Relaxed structures from a DFT study of an interstitial N2 molecule in amorphous In-Ga-Zn oxide (In:Ga:Zn = 2:3:1)

They can include metastable forms and reference structures, such as a clean host or a free molecule. Learned potentials proposed many of the starting structures, and made any amorphous part.

A periodic cell (Ga36In24N2O102Zn12), relaxed in r2SCAN:
176
Lattice="12.9499 0 0 0 12.9499 0 0 0 12.9499" pbc="T T T"
O 11.734 9.621 0.001
O 7.866 6.334 0.06
In 11.597 3.189 0.169
O 0.247 6.914 0.16
Ga 0.301 12.871 0.343
O 0.254 1.871 0.546
Zn 9.994 10.361 0.456
O 6.308 8.795 0.617
O 4.98 0.752 0.722
Zn 9.508 5.546 0.713
O 6.712 11.392 0.959
In 6.505 5.16 1.232
O 1.473 11.59 1.184
O 3.092 5.53 1.427
O 10.099 2.051 1.492
O 2.61 2.479 1.549
Ga 8.328 2.486 1.522
O 9.48 11.947 1.521
In 2.993 0.196 1.605
In 12.212 8.348 1.596
O 5.455 3.363 1.673
O 12.443 4.298 1.824
O 12.082 12.616 1.806
In 1.082 5.736 1.882
O 10.356 6.793 1.853
O 1.906 8.42 1.877
Ga 7.78 12.458 1.935
O 8.274 4.259 2.124
In 3.922 7.711 2.102
Ga 6.607 9.833 2.14
O 10.192 9.505 2.248
O 7.431 1.18 2.483
Ga 10.869 0.808 2.599
Zn 5.518 1.422 2.619
In 0.753 2.5 2.647
O 5.629 6.484 2.551
In 3.671 3.94 2.761
O 4.916 9.563 2.819
Ga 9.498 7.988 3.028
O 7.708 8.447 3.022
O 12.93 6.937 3.102
In 0.529 11.652 3.12
O 4.278 12.574 3.149
Zn 11.441 5.703 3.221
O 12.824 9.61 3.242
O 1.609 0.583 3.26
Ga 9.604 11.015 3.27
O 7.624 11.177 3.38
O 12.018 1.895 3.619
O 1.623 4.229 3.638
Ga 1.592 8.745 3.762
Ga 4.065 10.858 3.807
Ga 6.718 7.122 3.873
O 4.378 2.172 4.004
Ga 8.505 4.216 4.014
O 10.165 12.689 3.972
O 3.12 7.681 4.091
O 2.254 10.607 4.16
O 9.287 2.484 4.414
O 8.154 6.076 4.382
Zn 3.101 0.818 4.547
O 10.29 4.875 4.549
O 10.626 7.558 4.469
O 4.445 4.799 4.579
O 6.982 3.303 4.785
O 9.954 10.115 4.822
In 11.211 3.022 5.124
In 11.833 9.232 5.137
Zn 6.893 11.631 5.197
O 12.535 11.601 5.184
Ga 5.182 3.269 5.269
O 5.847 7.654 5.375
O 5.004 11.061 5.373
Ga 1.432 4.385 5.532
Ga 8.015 1.943 5.634
In 3.993 6.537 5.603
Ga 9.649 6.51 5.641
O 0.864 8.794 5.617
Ga 10.993 12.617 5.646
O 6.94 0.495 5.841
O 12.572 4.355 6.027
O 2.46 3 6.073
O 1.98 6.044 6.149
O 2.44 0.197 6.197
In 1.362 11.375 6.291
O 11.185 1.348 6.361
N 6.792 5.181 6.475
O 8.742 8.023 6.499
Ga 9.419 9.97 6.578
O 7.573 10.308 6.584
Ga 6.883 8.438 6.696
Ga 1.167 7.524 6.908
O 5.313 2.766 7.044
Ga 4.364 10.746 7.044
O 10.034 11.797 7.012
N 7.601 5.034 7.198
O 11.155 9.439 7.247
Ga 2.079 1.709 7.279
O 8.661 2.478 7.327
O 10.102 5.97 7.373
O 2.688 10.275 7.403
Zn 5.843 0.81 7.456
O 12.429 7.098 7.515
O 4.436 5.942 7.616
O 5.407 9.294 7.636
Ga 12.081 5.224 7.656
O 5.199 12.023 8.133
O 0.487 1.803 8.238
Ga 4.917 4.192 8.22
O 0.496 11.699 8.206
In 10.591 1.924 8.268
O 7.019 7.419 8.304
Zn 6.688 10.729 8.33
O 2.206 7.817 8.405
Ga 8.829 6.984 8.463
In 11.477 11.221 8.479
O 0.712 4.948 8.643
O 11.312 3.832 8.743
O 3.073 1.119 8.778
Ga 7.647 2.688 8.89
Ga 11.629 8.065 8.919
O 3.327 3.865 9.035
O 7.05 0.945 9.059
In 2.526 5.826 9.073
In 5.031 7.752 9.051
O 11.244 0.28 9.32
O 6.412 3.995 9.321
O 9.761 8.445 9.258
In 2.072 9.771 9.438
In 1.083 0.263 9.599
Zn 0.297 3.333 9.592
O 12.674 9.457 9.625
O 8.03 10.94 9.605
Zn 4.296 12.717 9.874
O 9.118 2.831 10.003
O 8.661 5.862 9.972
O 4.018 9.221 10.119
Ga 3.238 2.448 10.175
O 4.542 6.093 10.24
O 2.532 11.772 10.232
O 11.666 6.655 10.255
Ga 7.477 12.604 10.315
In 10.389 4.773 10.431
Ga 9.212 9.783 10.412
O 10.695 10.913 10.586
In 6.695 5.686 10.691
O 4.718 1.581 10.825
O 1.402 2.14 10.762
O 6.485 7.879 11.019
O 1.869 6.176 11.077
O 5.89 12.045 11.05
Ga 10.811 12.869 11.074
O 8.885 0.162 11.354
O 12.401 4.306 11.427
Ga 0.068 6.066 11.403
Ga 12.496 10.201 11.401
O 1.379 9.696 11.629
O 12.61 12.204 11.643
Ga 9.08 2.067 11.696
O 10.889 1.634 11.827
O 3.252 3.482 12.012
In 4.878 9.119 11.977
O 8.888 9.31 12.149
In 3.612 5.604 12.159
Zn 2.393 11.336 12.183
O 5.675 4.766 12.299
O 9.831 4.157 12.419
Ga 7.594 8.065 12.499
O 2.226 0.441 12.603
Ga 1.93 2.293 12.633
In 5.298 2.594 12.551
O 7.587 2.375 12.762
Zn 1.799 8.256 12.836
Ga 5.423 12.122 12.811
O 3.711 7.647 12.893
O 4.115 10.852 12.9

A periodic cell (Ga36In24N2O102Zn12), relaxed in HSE06:
176
Lattice="12.9499 0 0 0 12.9499 0 0 0 12.9499" pbc="T T T"
O 7.845 6.331 0.069
In 11.604 3.183 0.154
O 0.258 6.911 0.156
Ga 0.29 12.864 0.356
O 0.255 1.862 0.536
Zn 9.995 10.327 0.454
O 6.322 8.818 0.592
O 4.961 0.749 0.722
Zn 9.491 5.554 0.707
O 6.692 11.402 0.986
In 6.493 5.154 1.237
O 1.469 11.602 1.2
O 3.071 5.521 1.434
O 10.099 2.047 1.496
Ga 8.332 2.484 1.52
O 9.473 11.922 1.515
In 2.975 0.205 1.614
O 2.6 2.472 1.55
In 12.226 8.354 1.601
O 5.432 3.371 1.665
O 12.461 4.281 1.794
O 12.088 12.623 1.83
In 1.066 5.721 1.865
O 10.344 6.794 1.854
O 1.915 8.429 1.889
Ga 7.788 12.449 1.945
O 8.252 4.25 2.13
In 3.91 7.699 2.117
Ga 6.6 9.829 2.133
O 10.207 9.5 2.252
O 7.425 1.176 2.461
O 5.636 6.496 2.539
Ga 10.882 0.824 2.61
Zn 5.511 1.425 2.607
In 0.745 2.503 2.634
In 3.653 3.934 2.76
O 4.912 9.563 2.81
Ga 9.501 7.993 3.024
O 7.71 8.449 3.01
O 12.924 6.931 3.069
In 0.535 11.653 3.131
O 4.252 12.569 3.148
Zn 11.423 5.728 3.226
O 12.832 9.614 3.248
O 1.596 0.592 3.259
Ga 9.617 11.02 3.262
O 7.637 11.175 3.385
O 12.017 1.927 3.617
O 1.613 4.216 3.635
Ga 1.603 8.757 3.772
Ga 4.062 10.854 3.807
Ga 6.721 7.129 3.868
O 4.378 2.178 3.999
Ga 8.503 4.222 4.016
O 10.178 12.695 3.968
O 3.127 7.685 4.1
O 2.255 10.607 4.17
O 9.282 2.498 4.433
O 8.152 6.08 4.38
Zn 3.09 0.824 4.539
O 10.286 4.879 4.55
O 10.623 7.563 4.468
O 4.44 4.8 4.568
O 6.984 3.314 4.798
O 9.987 10.133 4.813
In 11.206 3.031 5.124
In 11.84 9.23 5.136
Zn 6.887 11.634 5.198
O 12.557 11.622 5.19
Ga 5.182 3.275 5.26
O 5.849 7.651 5.37
O 4.996 11.053 5.375
Ga 1.425 4.388 5.525
Ga 8.009 1.954 5.644
In 3.994 6.53 5.599
Ga 9.634 6.529 5.642
O 0.851 8.762 5.606
Ga 11.002 12.625 5.642
O 6.941 0.504 5.839
O 12.568 4.353 6.03
O 2.454 3.015 6.077
O 1.982 6.043 6.14
O 2.437 0.217 6.199
In 1.36 11.413 6.317
O 11.18 1.361 6.356
N 6.81 5.2 6.485
O 8.738 8.055 6.458
Ga 9.427 9.97 6.558
O 7.58 10.316 6.583
Ga 6.889 8.444 6.684
Ga 1.155 7.508 6.906
O 5.304 2.782 7.035
Ga 4.365 10.731 7.048
O 10.047 11.795 6.998
N 7.606 5 7.2
O 11.159 9.45 7.244
Ga 2.09 1.729 7.279
O 8.653 2.458 7.344
O 10.072 5.99 7.373
O 2.678 10.296 7.414
Zn 5.851 0.809 7.453
O 12.42 7.086 7.528
O 4.438 5.95 7.612
O 5.413 9.286 7.639
Ga 12.093 5.215 7.664
O 5.2 12.016 8.126
O 0.508 1.801 8.248
Ga 4.916 4.201 8.216
O 0.474 11.726 8.21
In 10.579 1.929 8.259
O 7.04 7.425 8.287
Zn 6.699 10.736 8.317
O 2.181 7.81 8.405
Ga 8.834 6.975 8.488
In 11.47 11.231 8.473
O 0.722 4.944 8.646
O 11.298 3.836 8.739
O 3.09 1.134 8.775
Ga 7.642 2.683 8.905
Ga 11.638 8.061 8.933
O 3.335 3.88 9.046
O 7.042 0.945 9.069
In 2.526 5.832 9.079
In 5.065 7.739 9.054
O 11.2 0.287 9.306
O 6.409 3.997 9.317
O 9.771 8.436 9.26
In 2.09 9.749 9.447
In 1.136 0.266 9.574
Zn 0.302 3.327 9.597
O 12.685 9.45 9.632
O 8.014 10.932 9.624
Zn 4.314 12.723 9.876
O 9.109 2.836 10.013
O 8.653 5.853 9.99
O 4.022 9.179 10.121
Ga 3.247 2.461 10.179
O 4.547 6.092 10.239
O 2.541 11.763 10.216
O 11.67 6.645 10.263
Ga 7.481 12.603 10.321
In 10.389 4.771 10.433
Ga 9.221 9.784 10.402
O 10.7 10.912 10.563
In 6.688 5.665 10.702
O 4.718 1.599 10.838
O 1.423 2.124 10.759
O 6.479 7.853 11.017
O 1.873 6.158 11.077
O 5.897 12.075 11.067
Ga 10.815 12.875 11.063
O 8.891 0.161 11.35
O 12.407 4.298 11.418
Ga 0.073 6.056 11.405
Ga 12.502 10.2 11.401
O 1.387 9.698 11.63
Ga 9.079 2.058 11.694
O 12.585 12.191 11.669
O 10.882 1.633 11.832
O 3.246 3.481 12.025
In 4.87 9.09 11.98
O 8.895 9.288 12.13
In 3.609 5.597 12.159
Zn 2.396 11.341 12.177
O 5.668 4.762 12.306
O 9.859 4.172 12.42
Ga 7.593 8.056 12.486
O 2.222 0.428 12.612
Ga 1.933 2.276 12.63
In 5.288 2.592 12.562
O 7.596 2.384 12.762
Zn 1.804 8.256 12.848
Ga 5.417 12.116 12.821
O 3.716 7.628 12.909
O 11.743 9.598 12.945
O 4.123 10.836 12.866
